Relaxed structures from a DFT study of CF3COOH adsorbed on Ru(0001), with a full layer of H in fcc hollows

They can include metastable forms and reference structures, such as a clean host or a free molecule. Learned potentials proposed many of the starting structures, and made any amorphous part.

A slab (C2F3H17O2Ru64), relaxed in r2SCAN+rVV10 with the first 32 atoms held:
88
Lattice="10.788 0 0 -5.394 9.3427 0 0 0 28" pbc="T T F"
Ru 0 1.557 5
Ru 2.697 1.557 5
Ru 5.394 1.557 5
Ru 8.091 1.557 5
Ru -1.349 3.893 5
Ru 1.349 3.893 5
Ru 4.045 3.893 5
Ru 6.743 3.893 5
Ru -2.697 6.229 5
Ru 0 6.229 5
Ru 2.697 6.229 5
Ru 5.394 6.229 5
Ru -4.045 8.564 5
Ru -1.349 8.564 5
Ru 1.349 8.564 5
Ru 4.045 8.564 5
Ru 1.349 0.779 7.126
Ru 4.045 0.779 7.126
Ru 6.743 0.779 7.126
Ru 9.44 0.779 7.126
Ru 0 3.114 7.126
Ru 2.697 3.114 7.126
Ru 5.394 3.114 7.126
Ru 8.091 3.114 7.126
Ru -1.349 5.45 7.126
Ru 1.349 5.45 7.126
Ru 4.045 5.45 7.126
Ru 6.743 5.45 7.126
Ru -2.697 7.786 7.126
Ru 0 7.786 7.126
Ru 2.697 7.786 7.126
Ru 5.394 7.786 7.126
Ru 0.005 1.555 9.231
Ru 2.702 1.554 9.233
Ru 5.399 1.554 9.233
Ru 8.096 1.555 9.232
Ru -1.343 3.89 9.234
Ru 1.353 3.89 9.23
Ru 4.051 3.891 9.232
Ru 6.748 3.89 9.232
Ru -2.691 6.225 9.231
Ru 0.005 6.226 9.232
Ru 2.702 6.226 9.233
Ru 5.399 6.226 9.232
Ru -4.041 8.561 9.232
Ru -1.343 8.562 9.233
Ru 1.354 8.561 9.234
Ru 4.051 8.562 9.233
Ru 1.356 0.775 11.336
Ru 4.057 0.775 11.334
Ru 6.749 0.774 11.338
Ru 9.446 0.776 11.337
Ru 0.007 3.111 11.336
Ru 2.705 3.11 11.336
Ru 5.403 3.11 11.337
Ru 8.098 3.109 11.338
Ru -1.34 5.446 11.338
Ru 1.356 5.446 11.337
Ru 4.053 5.445 11.337
Ru 6.75 5.444 11.337
Ru -2.689 7.779 11.338
Ru 0.009 7.782 11.338
Ru 2.704 7.781 11.338
Ru 5.401 7.781 11.339
H -1.338 2.33 12.375
H 1.363 2.331 12.367
H 4.053 2.348 12.364
H 6.749 2.329 12.376
H -2.687 4.665 12.373
H 0.01 4.665 12.374
H 2.708 4.665 12.37
H 5.405 4.666 12.373
H -4.034 7.003 12.376
H -1.342 7.007 12.376
H 1.359 7 12.374
H 4.058 7.002 12.375
H -5.387 9.336 12.372
H -2.697 9.324 12.358
H 0.022 9.331 12.372
H 2.708 9.338 12.373
H -3.676 9.266 14.708
O 3.899 0.784 14.781
F 1.796 3.49 14.939
O 1.649 0.847 15.001
C 2.878 1.357 15.029
F 3.953 3.458 15.121
C 2.833 2.837 15.475
F 2.717 2.893 16.81

A slab (C2F3H17O2Ru64), relaxed in r2SCAN+rVV10 with the first 32 atoms held:
88
Lattice="10.788 0 0 -5.394 9.3427 0 0 0 28" pbc="T T F"
Ru 0 1.557 5
Ru 2.697 1.557 5
Ru 5.394 1.557 5
Ru 8.091 1.557 5
Ru -1.349 3.893 5
Ru 1.349 3.893 5
Ru 4.045 3.893 5
Ru 6.743 3.893 5
Ru -2.697 6.229 5
Ru 0 6.229 5
Ru 2.697 6.229 5
Ru 5.394 6.229 5
Ru -4.045 8.564 5
Ru -1.349 8.564 5
Ru 1.349 8.564 5
Ru 4.045 8.564 5
Ru 1.349 0.779 7.126
Ru 4.045 0.779 7.126
Ru 6.743 0.779 7.126
Ru 9.44 0.779 7.126
Ru 0 3.114 7.126
Ru 2.697 3.114 7.126
Ru 5.394 3.114 7.126
Ru 8.091 3.114 7.126
Ru -1.349 5.45 7.126
Ru 1.349 5.45 7.126
Ru 4.045 5.45 7.126
Ru 6.743 5.45 7.126
Ru -2.697 7.786 7.126
Ru 0 7.786 7.126
Ru 2.697 7.786 7.126
Ru 5.394 7.786 7.126
Ru 0.005 1.554 9.232
Ru 2.702 1.555 9.233
Ru 5.399 1.554 9.232
Ru 8.097 1.555 9.232
Ru -1.344 3.891 9.23
Ru 1.354 3.891 9.233
Ru 4.05 3.89 9.233
Ru 6.748 3.891 9.232
Ru -2.692 6.226 9.234
Ru 0.005 6.226 9.232
Ru 2.702 6.226 9.234
Ru 5.399 6.226 9.231
Ru -4.04 8.561 9.231
Ru -1.344 8.561 9.23
Ru 1.353 8.562 9.233
Ru 4.05 8.562 9.233
Ru 1.356 0.773 11.336
Ru 4.053 0.775 11.336
Ru 6.75 0.775 11.337
Ru 9.447 0.774 11.339
Ru 0.006 3.112 11.338
Ru 2.707 3.113 11.333
Ru 5.402 3.111 11.337
Ru 8.097 3.111 11.337
Ru -1.34 5.446 11.338
Ru 1.357 5.446 11.338
Ru 4.053 5.445 11.338
Ru 6.749 5.446 11.338
Ru -2.689 7.78 11.336
Ru 0.007 7.781 11.337
Ru 2.704 7.781 11.338
Ru 5.402 7.78 11.336
H -1.336 2.331 12.376
H 1.342 2.329 12.356
H 4.069 2.319 12.364
H 6.754 2.33 12.373
H -2.688 4.666 12.373
H 0.013 4.66 12.376
H 2.709 4.68 12.37
H 5.401 4.664 12.375
H -4.035 7.002 12.374
H -1.339 7.002 12.374
H 1.358 7.002 12.374
H 4.057 7.001 12.373
H -5.386 9.334 12.373
H -2.685 9.341 12.367
H 0.01 9.339 12.371
H 2.708 9.339 12.375
H 0.79 1.601 14.705
O 2.638 3.044 14.777
F -1.491 9.201 14.946
O 1.55 1.073 15.001
C 2.614 1.874 15.028
F 4.969 1.735 15.125
C 3.864 1.085 15.478
F 3.851 0.961 16.814

A slab (C2F3H17O2Ru64), relaxed in r2SCAN+rVV10 with the first 32 atoms held:
88
Lattice="10.788 0 0 -5.394 9.3427 0 0 0 28" pbc="T T F"
Ru 0 1.557 5
Ru 2.697 1.557 5
Ru 5.394 1.557 5
Ru 8.091 1.557 5
Ru -1.349 3.893 5
Ru 1.349 3.893 5
Ru 4.045 3.893 5
Ru 6.743 3.893 5
Ru -2.697 6.229 5
Ru 0 6.229 5
Ru 2.697 6.229 5
Ru 5.394 6.229 5
Ru -4.045 8.564 5
Ru -1.349 8.564 5
Ru 1.349 8.564 5
Ru 4.045 8.564 5
Ru 1.349 0.779 7.126
Ru 4.045 0.779 7.126
Ru 6.743 0.779 7.126
Ru 9.44 0.779 7.126
Ru 0 3.114 7.126
Ru 2.697 3.114 7.126
Ru 5.394 3.114 7.126
Ru 8.091 3.114 7.126
Ru -1.349 5.45 7.126
Ru 1.349 5.45 7.126
Ru 4.045 5.45 7.126
Ru 6.743 5.45 7.126
Ru -2.697 7.786 7.126
Ru 0 7.786 7.126
Ru 2.697 7.786 7.126
Ru 5.394 7.786 7.126
Ru 0.005 1.554 9.232
Ru 2.702 1.555 9.234
Ru 5.399 1.555 9.232
Ru 8.096 1.555 9.231
Ru -1.344 3.891 9.23
Ru 1.354 3.891 9.232
Ru 4.051 3.89 9.232
Ru 6.747 3.89 9.233
Ru -2.692 6.226 9.232
Ru 0.005 6.226 9.232
Ru 2.702 6.226 9.232
Ru 5.399 6.225 9.23
Ru -4.04 8.562 9.234
Ru -1.343 8.561 9.234
Ru 1.354 8.562 9.233
Ru 4.05 8.561 9.232
Ru 1.36 0.775 11.334
Ru 4.051 0.775 11.338
Ru 6.749 0.776 11.337
Ru 9.447 0.775 11.335
Ru 0.008 3.11 11.336
Ru 2.706 3.11 11.337
Ru 5.401 3.11 11.338
Ru 8.097 3.111 11.336
Ru -1.341 5.446 11.337
Ru 1.356 5.446 11.337
Ru 4.053 5.444 11.337
Ru 6.751 5.446 11.338
Ru -2.689 7.782 11.338
Ru 0.007 7.781 11.338
Ru 2.704 7.781 11.339
Ru 5.402 7.78 11.338
H -1.333 2.332 12.365
H 1.357 2.349 12.363
H 4.052 2.329 12.375
H 6.754 2.33 12.375
H -2.687 4.666 12.374
H 0.01 4.664 12.37
H 2.708 4.666 12.374
H 5.404 4.665 12.373
H -4.039 7.006 12.375
H -1.338 7 12.374
H 1.361 7.002 12.375
H 4.057 7.003 12.376
H -2.676 9.332 12.373
H 0.011 9.338 12.373
H 2.704 9.336 12.372
H 5.394 9.324 12.359
H 4.408 9.3 14.7
O 1.169 0.875 14.793
F -1.013 3.521 14.936
O 9.705 0.879 14.992
C 0.132 1.421 15.031
F 1.145 3.552 15.12
C 0.042 2.899 15.473
F -0.076 2.953 16.808

A slab (C2F3H17O2Ru64), relaxed in r2SCAN+rVV10 with the first 32 atoms held:
88
Lattice="10.788 0 0 -5.394 9.3427 0 0 0 28" pbc="T T F"
Ru 0 1.557 5
Ru 2.697 1.557 5
Ru 5.394 1.557 5
Ru 8.091 1.557 5
Ru -1.349 3.893 5
Ru 1.349 3.893 5
Ru 4.045 3.893 5
Ru 6.743 3.893 5
Ru -2.697 6.229 5
Ru 0 6.229 5
Ru 2.697 6.229 5
Ru 5.394 6.229 5
Ru -4.045 8.564 5
Ru -1.349 8.564 5
Ru 1.349 8.564 5
Ru 4.045 8.564 5
Ru 1.349 0.779 7.126
Ru 4.045 0.779 7.126
Ru 6.743 0.779 7.126
Ru 9.44 0.779 7.126
Ru 0 3.114 7.126
Ru 2.697 3.114 7.126
Ru 5.394 3.114 7.126
Ru 8.091 3.114 7.126
Ru -1.349 5.45 7.126
Ru 1.349 5.45 7.126
Ru 4.045 5.45 7.126
Ru 6.743 5.45 7.126
Ru -2.697 7.786 7.126
Ru 0 7.786 7.126
Ru 2.697 7.786 7.126
Ru 5.394 7.786 7.126
Ru 0.006 1.555 9.231
Ru 2.702 1.555 9.234
Ru 5.398 1.555 9.232
Ru 8.096 1.555 9.231
Ru -1.343 3.89 9.232
Ru 1.354 3.89 9.232
Ru 4.05 3.89 9.23
Ru 6.747 3.89 9.232
Ru -2.692 6.226 9.233
Ru 0.005 6.225 9.233
Ru 2.702 6.226 9.234
Ru 5.399 6.225 9.231
Ru -4.04 8.562 9.231
Ru -1.343 8.562 9.232
Ru 1.354 8.562 9.233
Ru 4.05 8.561 9.232
Ru 1.358 0.775 11.336
Ru 4.054 0.774 11.338
Ru 6.749 0.774 11.337
Ru 9.447 0.775 11.336
Ru 0.008 3.11 11.337
Ru 2.704 3.11 11.338
Ru 5.402 3.108 11.337
Ru 8.099 3.11 11.337
Ru -1.34 5.445 11.338
Ru 1.356 5.447 11.338
Ru 4.053 5.444 11.339
Ru 6.751 5.446 11.339
Ru -2.688 7.783 11.337
Ru 0.009 7.782 11.338
Ru 2.701 7.783 11.334
Ru 5.403 7.782 11.335
H 8.103 0.015 12.363
H -1.337 2.327 12.371
H 1.359 2.331 12.374
H 4.056 2.329 12.373
H 6.752 2.33 12.373
H -2.689 4.666 12.374
H 0.01 4.665 12.374
H 2.711 4.671 12.376
H 5.403 4.668 12.376
H -4.03 7 12.372
H -1.339 7.002 12.372
H 1.348 6.997 12.372
H 4.062 6.988 12.359
H -2.688 9.336 12.375
H 0.013 9.336 12.375
H 5.395 9.337 12.365
H 4.98 6.876 14.697
O 2.926 8.004 14.794
F -0.013 1.069 14.969
O 5.169 7.784 14.988
C 4.014 8.445 15.029
F 8.628 1.33 15.08
C 9.643 0.565 15.471
F 9.721 0.611 16.809

A slab (C2F3H17O2Ru64), relaxed in r2SCAN+rVV10 with the first 32 atoms held:
88
Lattice="10.788 0 0 -5.394 9.3427 0 0 0 28" pbc="T T F"
Ru 0 1.557 5
Ru 2.697 1.557 5
Ru 5.394 1.557 5
Ru 8.091 1.557 5
Ru -1.349 3.893 5
Ru 1.349 3.893 5
Ru 4.045 3.893 5
Ru 6.743 3.893 5
Ru -2.697 6.229 5
Ru 0 6.229 5
Ru 2.697 6.229 5
Ru 5.394 6.229 5
Ru -4.045 8.564 5
Ru -1.349 8.564 5
Ru 1.349 8.564 5
Ru 4.045 8.564 5
Ru 1.349 0.779 7.126
Ru 4.045 0.779 7.126
Ru 6.743 0.779 7.126
Ru 9.44 0.779 7.126
Ru 0 3.114 7.126
Ru 2.697 3.114 7.126
Ru 5.394 3.114 7.126
Ru 8.091 3.114 7.126
Ru -1.349 5.45 7.126
Ru 1.349 5.45 7.126
Ru 4.045 5.45 7.126
Ru 6.743 5.45 7.126
Ru -2.697 7.786 7.126
Ru 0 7.786 7.126
Ru 2.697 7.786 7.126
Ru 5.394 7.786 7.126
Ru 0.002 1.55 9.219
Ru 2.704 1.553 9.222
Ru 5.397 1.555 9.233
Ru 8.098 1.558 9.231
Ru 1.355 3.896 9.219
Ru 6.747 3.888 9.227
Ru -2.69 6.227 9.229
Ru 0.002 6.222 9.231
Ru 2.703 6.223 9.232
Ru 5.395 6.228 9.23
Ru -1.346 8.563 9.232
Ru 1.352 8.562 9.229
Ru 4.053 8.562 9.232
Ru -1.347 3.892 9.254
Ru 4.046 3.892 9.262
Ru -4.043 8.566 9.264
Ru 4.07 0.764 11.327
Ru 6.745 0.78 11.335
Ru 9.423 0.757 11.331
Ru 0.051 3.086 11.342
Ru 2.674 3.101 11.341
Ru 5.418 3.107 11.338
Ru 8.083 3.111 11.342
Ru 6.748 5.446 11.328
Ru -1.347 5.458 11.342
Ru 1.357 5.471 11.335
Ru 4.055 5.462 11.343
Ru -2.678 7.769 11.34
Ru -0.001 7.783 11.334
Ru 2.712 7.777 11.336
Ru 5.388 7.772 11.343
Ru 1.351 0.806 11.351
H 4.077 2.326 12.328
H 9.424 2.333 12.329
H 0.006 4.687 12.344
H -2.68 9.319 12.336
H 5.381 9.319 12.35
H 6.753 2.327 12.393
H -2.684 4.662 12.376
H 2.704 4.704 12.354
H 5.393 4.66 12.371
H -4.035 7.012 12.37
H -1.335 7.004 12.393
H 1.357 7.001 12.372
H 4.051 7.004 12.397
H 0.008 9.339 12.376
H 2.707 9.336 12.375
O 1.34 2.355 12.904
H -0.782 2.054 14.341
C 1.086 2.504 14.288
H 0.922 3.575 14.478
O 0.043 1.709 14.706
F 2.638 0.786 14.844
F 3.377 2.825 14.755
C 2.321 2.062 15.083
F 2.104 2.206 16.394

A slab (C2F3H17O2Ru64), relaxed in rev-vdW-DF2 with the first 32 atoms held:
88
Lattice="10.8452 0 0 -5.4226 9.3922 0 0 0 28.1484" pbc="T T F"
Ru 0 1.565 5.027
Ru 2.711 1.565 5.027
Ru 5.423 1.565 5.027
Ru 8.134 1.565 5.027
Ru -1.356 3.914 5.027
Ru 1.356 3.914 5.027
Ru 4.066 3.914 5.027
Ru 6.779 3.914 5.027
Ru -2.711 6.262 5.027
Ru 0 6.262 5.027
Ru 2.711 6.262 5.027
Ru 5.423 6.262 5.027
Ru -4.066 8.609 5.027
Ru -1.356 8.609 5.027
Ru 1.356 8.609 5.027
Ru 4.066 8.609 5.027
Ru 1.356 0.783 7.164
Ru 4.066 0.783 7.164
Ru 6.779 0.783 7.164
Ru 9.49 0.783 7.164
Ru 0 3.131 7.164
Ru 2.711 3.131 7.164
Ru 5.423 3.131 7.164
Ru 8.134 3.131 7.164
Ru -1.356 5.479 7.164
Ru 1.356 5.479 7.164
Ru 4.066 5.479 7.164
Ru 6.779 5.479 7.164
Ru -2.711 7.827 7.164
Ru 0 7.827 7.164
Ru 2.711 7.827 7.164
Ru 5.423 7.827 7.164
Ru 0.005 1.563 9.28
Ru 2.716 1.562 9.28
Ru 5.428 1.563 9.281
Ru 8.139 1.563 9.281
Ru -1.351 3.911 9.282
Ru 1.36 3.911 9.279
Ru 4.072 3.911 9.28
Ru 6.784 3.911 9.28
Ru -2.706 6.259 9.28
Ru 0.005 6.259 9.281
Ru 2.716 6.259 9.281
Ru 5.428 6.259 9.281
Ru -4.062 8.607 9.28
Ru -1.35 8.607 9.281
Ru 1.361 8.607 9.282
Ru 4.072 8.607 9.281
Ru 1.362 0.779 11.395
Ru 4.077 0.78 11.392
Ru 6.784 0.779 11.397
Ru 9.495 0.78 11.396
Ru 0.006 3.128 11.394
Ru 2.719 3.127 11.393
Ru 5.43 3.127 11.395
Ru 8.14 3.127 11.397
Ru -1.348 5.475 11.397
Ru 1.362 5.475 11.395
Ru 4.074 5.475 11.396
Ru 6.785 5.473 11.396
Ru -2.704 7.822 11.397
Ru 0.007 7.824 11.397
Ru 2.718 7.823 11.396
Ru 5.428 7.823 11.397
H -1.346 2.343 12.442
H 1.37 2.344 12.435
H 6.784 2.342 12.442
H 4.075 2.357 12.432
H -2.702 4.69 12.441
H 0.009 4.691 12.441
H 2.721 4.687 12.439
H 5.432 4.691 12.442
H -4.056 7.04 12.442
H -1.349 7.043 12.442
H 1.365 7.038 12.441
H 4.077 7.039 12.442
H -5.414 9.388 12.44
H -2.708 9.379 12.433
H 0.016 9.385 12.441
H 2.721 9.388 12.441
H 1.821 0.03 14.892
O 3.916 1.113 14.968
F 1.55 3.619 15.137
O 1.656 0.95 15.192
C 2.838 1.584 15.226
F 3.715 3.79 15.354
C 2.644 3.055 15.688
F 2.504 3.087 17.033

A slab (C2F3H17O2Ru64), relaxed in vdW-DF2 with the first 32 atoms held:
88
Lattice="11.1785 0 0 -5.5893 9.6809 0 0 0 29.0136" pbc="T T F"
Ru 0 1.613 5.181
Ru 2.795 1.613 5.181
Ru 5.589 1.613 5.181
Ru 8.384 1.613 5.181
Ru -1.398 4.034 5.181
Ru 1.398 4.034 5.181
Ru 4.191 4.034 5.181
Ru 6.987 4.034 5.181
Ru -2.795 6.455 5.181
Ru 0 6.455 5.181
Ru 2.795 6.455 5.181
Ru 5.589 6.455 5.181
Ru -4.191 8.874 5.181
Ru -1.398 8.874 5.181
Ru 1.398 8.874 5.181
Ru 4.191 8.874 5.181
Ru 1.398 0.807 7.384
Ru 4.191 0.807 7.384
Ru 6.987 0.807 7.384
Ru 9.782 0.807 7.384
Ru 0 3.227 7.384
Ru 2.795 3.227 7.384
Ru 5.589 3.227 7.384
Ru 8.384 3.227 7.384
Ru -1.398 5.647 7.384
Ru 1.398 5.647 7.384
Ru 4.191 5.647 7.384
Ru 6.987 5.647 7.384
Ru -2.795 8.068 7.384
Ru 0 8.068 7.384
Ru 2.795 8.068 7.384
Ru 5.589 8.068 7.384
Ru 0.005 1.611 9.565
Ru 2.8 1.61 9.565
Ru 5.595 1.611 9.566
Ru 8.39 1.611 9.566
Ru -1.392 4.031 9.567
Ru 1.402 4.031 9.565
Ru 4.198 4.031 9.565
Ru 6.992 4.031 9.566
Ru -2.789 6.451 9.565
Ru 0.005 6.451 9.565
Ru 2.8 6.451 9.566
Ru 5.595 6.451 9.566
Ru -4.187 8.871 9.565
Ru -1.392 8.871 9.566
Ru 1.403 8.871 9.567
Ru 4.198 8.871 9.567
Ru 1.403 0.804 11.745
Ru 4.202 0.803 11.741
Ru 6.992 0.803 11.748
Ru 9.787 0.804 11.747
Ru 0.006 3.224 11.746
Ru 2.801 3.224 11.743
Ru 5.597 3.224 11.747
Ru 8.39 3.223 11.748
Ru -1.39 5.644 11.747
Ru 1.403 5.644 11.747
Ru 4.198 5.643 11.747
Ru 6.993 5.642 11.747
Ru -2.788 8.062 11.748
Ru 0.007 8.065 11.747
Ru 2.801 8.064 11.747
Ru 5.595 8.064 11.748
H -1.391 2.417 12.77
H 1.405 2.415 12.765
H 4.195 2.425 12.762
H 6.99 2.416 12.771
H -2.788 4.836 12.768
H 0.007 4.836 12.77
H 2.801 4.838 12.766
H 5.595 4.837 12.77
H -4.184 7.259 12.771
H -1.394 7.261 12.771
H 1.404 7.257 12.769
H 4.2 7.257 12.77
H -5.582 9.677 12.77
H -2.796 9.67 12.76
H 0.013 9.675 12.766
H 2.801 9.678 12.769
O 4.189 0.677 15.412
H -3.655 9.595 15.393
F 2.225 3.534 15.451
O 1.917 0.858 15.65
C 3.195 1.313 15.655
F 4.409 3.382 15.73
C 3.219 2.821 16.061
F 3.051 2.933 17.417

A slab (C2F3H17O2Ru64), relaxed in rev-vdW-DF2 with the first 32 atoms held:
88
Lattice="10.8452 0 0 -5.4226 9.3922 0 0 0 28.1484" pbc="T T F"
Ru 0 1.565 5.027
Ru 2.711 1.565 5.027
Ru 5.423 1.565 5.027
Ru 8.134 1.565 5.027
Ru -1.356 3.914 5.027
Ru 1.356 3.914 5.027
Ru 4.066 3.914 5.027
Ru 6.779 3.914 5.027
Ru -2.711 6.262 5.027
Ru 0 6.262 5.027
Ru 2.711 6.262 5.027
Ru 5.423 6.262 5.027
Ru -4.066 8.609 5.027
Ru -1.356 8.609 5.027
Ru 1.356 8.609 5.027
Ru 4.066 8.609 5.027
Ru 1.356 0.783 7.164
Ru 4.066 0.783 7.164
Ru 6.779 0.783 7.164
Ru 9.49 0.783 7.164
Ru 0 3.131 7.164
Ru 2.711 3.131 7.164
Ru 5.423 3.131 7.164
Ru 8.134 3.131 7.164
Ru -1.356 5.479 7.164
Ru 1.356 5.479 7.164
Ru 4.066 5.479 7.164
Ru 6.779 5.479 7.164
Ru -2.711 7.827 7.164
Ru 0 7.827 7.164
Ru 2.711 7.827 7.164
Ru 5.423 7.827 7.164
Ru 0.002 1.558 9.268
Ru 2.718 1.561 9.271
Ru 5.426 1.564 9.281
Ru 8.141 1.566 9.28
Ru -1.352 3.912 9.304
Ru 1.362 3.916 9.267
Ru 4.067 3.911 9.311
Ru 6.783 3.909 9.275
Ru -2.705 6.26 9.277
Ru 0.002 6.255 9.28
Ru 2.718 6.257 9.28
Ru 5.424 6.261 9.278
Ru -4.064 8.613 9.313
Ru -1.353 8.608 9.28
Ru 1.359 8.607 9.278
Ru 4.075 8.607 9.28
Ru 1.358 0.807 11.408
Ru 4.09 0.769 11.384
Ru 6.78 0.785 11.394
Ru 9.473 0.761 11.388
Ru 0.049 3.105 11.398
Ru 2.691 3.119 11.398
Ru 5.444 3.124 11.397
Ru 8.126 3.127 11.401
Ru -1.353 5.486 11.402
Ru 1.363 5.499 11.393
Ru 4.076 5.49 11.402
Ru 6.784 5.475 11.388
Ru -2.694 7.812 11.399
Ru -0.001 7.824 11.393
Ru 2.725 7.819 11.395
Ru 5.417 7.815 11.402
H 4.1 2.337 12.4
H 9.47 2.347 12.396
H -2.699 4.687 12.444
H 0.006 4.715 12.414
H 2.718 4.731 12.424
H 5.422 4.686 12.438
H -4.058 7.049 12.437
H 1.364 7.039 12.44
H -2.69 9.37 12.409
H 0.007 9.389 12.442
H 2.719 9.384 12.441
H 5.407 9.368 12.421
H 6.788 2.34 12.46
H -1.343 7.042 12.46
H 4.072 7.042 12.463
O 1.346 2.366 12.971
H -0.815 2.186 14.413
C 1.089 2.528 14.364
H 0.979 3.615 14.548
O -0.002 1.786 14.777
F 3.405 2.738 14.856
F 2.555 0.725 14.966
C 2.299 2.03 15.183
F 2.072 2.206 16.5

A slab (C2F3H17O2Ru64), relaxed in vdW-DF2 with the first 32 atoms held:
88
Lattice="11.1785 0 0 -5.5893 9.6809 0 0 0 29.0136" pbc="T T F"
Ru 0 1.613 5.181
Ru 2.795 1.613 5.181
Ru 5.589 1.613 5.181
Ru 8.384 1.613 5.181
Ru -1.398 4.034 5.181
Ru 1.398 4.034 5.181
Ru 4.191 4.034 5.181
Ru 6.987 4.034 5.181
Ru -2.795 6.455 5.181
Ru 0 6.455 5.181
Ru 2.795 6.455 5.181
Ru 5.589 6.455 5.181
Ru -4.191 8.874 5.181
Ru -1.398 8.874 5.181
Ru 1.398 8.874 5.181
Ru 4.191 8.874 5.181
Ru 1.398 0.807 7.384
Ru 4.191 0.807 7.384
Ru 6.987 0.807 7.384
Ru 9.782 0.807 7.384
Ru 0 3.227 7.384
Ru 2.795 3.227 7.384
Ru 5.589 3.227 7.384
Ru 8.384 3.227 7.384
Ru -1.398 5.647 7.384
Ru 1.398 5.647 7.384
Ru 4.191 5.647 7.384
Ru 6.987 5.647 7.384
Ru -2.795 8.068 7.384
Ru 0 8.068 7.384
Ru 2.795 8.068 7.384
Ru 5.589 8.068 7.384
Ru 1.404 4.036 9.55
Ru 0.003 1.606 9.55
Ru 2.802 1.608 9.553
Ru 5.593 1.611 9.566
Ru 8.391 1.614 9.564
Ru -1.392 4.031 9.596
Ru 4.19 4.03 9.602
Ru 6.992 4.028 9.558
Ru 0.003 6.447 9.564
Ru 2.801 6.449 9.565
Ru -2.787 6.452 9.56
Ru 5.591 6.453 9.561
Ru -4.189 8.879 9.604
Ru -1.394 8.872 9.565
Ru 1.401 8.872 9.564
Ru 4.2 8.871 9.566
Ru 4.218 0.791 11.732
Ru 6.988 0.811 11.746
Ru 9.761 0.785 11.735
Ru 0.053 3.198 11.749
Ru 2.772 3.217 11.745
Ru 5.618 3.218 11.749
Ru 6.991 5.644 11.736
Ru 1.405 5.671 11.74
Ru -0.004 8.064 11.745
Ru 2.811 8.058 11.746
Ru 1.397 0.833 11.757
Ru 8.37 3.221 11.753
Ru -1.397 5.661 11.753
Ru 4.201 5.663 11.754
Ru -2.772 8.048 11.751
Ru 5.58 8.052 11.753
H 4.221 2.42 12.717
H 9.762 2.429 12.725
H -0.004 4.853 12.736
H 2.804 4.873 12.746
H -2.786 9.656 12.728
H 5.577 9.653 12.738
H 6.994 2.41 12.799
H -2.783 4.832 12.769
H 5.585 4.831 12.765
H -4.185 7.268 12.763
H -1.385 7.261 12.798
H 1.403 7.258 12.768
H 4.193 7.261 12.8
H 0.006 9.678 12.772
H 2.799 9.675 12.77
O 1.375 2.437 13.384
C 1.134 2.566 14.791
H -0.776 2.175 14.92
H 0.981 3.63 15.01
O 0.055 1.768 15.219
F 3.473 2.845 15.256
F 2.677 0.78 15.352
C 2.375 2.089 15.592
F 2.169 2.241 16.933
